HfP2O6ClF (P3m1)

This crystal was derived from HfP2O6F2 (P-3m1; itself a constructed crystal) by replacing 50% of the F by Cl in an ordered pattern.

Structure relaxed by HSE06+D3 in the program VASP. Also run on that structure: G0W0@HSE06 (VASP). Relaxed separately: r2SCAN+D3(BJ) (VASP).

Computing times, on virtual CPUs of a shared AMD EPYC server
Method | k-points | One run
HSE06+D3 (VASP) | 3×3×3 | not given
r2SCAN+D3(BJ) (VASP) | 5×5×4 | not given
MS2 (GPAW) | 5×5×4 | 12 min on 2 CPUs
SCAN+rVV10 (VASP) | 5×5×4 | not given
HSE12s (VASP) | 3×3×3 | not given
G0W0@HSE06 (VASP) | 3×3×2 | not given
evGW0@PBEsol (VASP) | 3×3×2 | not given
G0W0+BSE (VASP) | 4×4×3 | not given
One run is the wall time to compute the 11-atom cell from scratch, at fixed geometry with those k-points, plus any analysis of its bands, orbitals and charges, which differs between methods. Semilocal runs correct the energies, forces and stresses of HSE06+D3 (VASP) and HSE12s (VASP) for a coarse k-mesh, and a single run's time leaves them out. The time of a method with +BSE in its name includes its semilocal bands and screening, but not the run whose gap it borrows.

The G0W0@HSE06 gap is rough, as its basis and k-mesh aren't fully converged. The formation energy's elemental references include orthorhombic P. HSE06+D3 (VASP): In tests on layered crystals, this functional mostly had a layer's own lattice within 1%, but put the layers 2 to 3% too far apart. The HSE06+D3 k-mesh is coarse, which can put its gap about 0.05 eV off.

Band gap (eV): HSE06+D3 gives 6.77, G0W0@HSE06 gives 8.65, r2SCAN+D3(BJ) gives 5.57
Formation energy (eV/atom): r2SCAN+D3(BJ) gives −2.830
Volume per atom (Å³): HSE06+D3 gives 16.47, r2SCAN+D3(BJ) gives 15.43
Harmonic-mean electron mass (m_e): HSE06+D3 gives 1.020

In HSE06+D3 the gap is direct; the valence edge is mainly O p; the conduction edge is mainly Hf d. The self-consistent evGW0@PBEsol in the program VASP gives a band gap of 8.44 eV. Local-orbital vdW-DF-C09 in the program SIESTA has no result, as it relaxes the crystal to another structure. Excitons were added by the Bethe-Salpeter equation (G0W0+BSE, in VASP), on PBEsol bands moved rigidly to the gap of G0W0@HSE06. In tests, such excitons' binding energies lay up to 35% above those of published calculations. The ions are held still. In a polar crystal their screening weakens the real binding, at times severalfold if it is well under 1 eV. The equation's k-mesh and limited bands can put its refractive index 5% off, or 10% near the absorption edge. Too narrow a borrowed gap puts the excitons too low by as much, and an index too high. In G0W0+BSE, the lowest direct exciton's binding energy is 1.44 eV, the lowest bright exciton's energy is 7.51 eV and the mean refractive index at 589 nm is 1.62. The binding energy counts from the smallest direct gap, and that exciton is dark or weak.

At 0 K, the machine-learned potential SevenNet-0+D3(BJ) finds a vibration that is very soft or unstable.

The crystal is trigonal (P3m1). Its primitive cell in POSCAR format:
HfP2O6ClF
1.0
5.4068 0 0
-2.7034 4.6824 0
0 0 7.1569
O Cl F P Hf
6 1 1 2 1
Direct
0.1793 0.8207 0.1565
0.821 0.179 0.8308
0.1793 0.3586 0.1565
0.821 0.6421 0.8308
0.6414 0.8207 0.1565
0.3579 0.179 0.8308
0.3333 0.6667 0.4937
0.6667 0.3333 0.5585
0.3333 0.6667 0.2175
0.6667 0.3333 0.7735
0 0 0.9947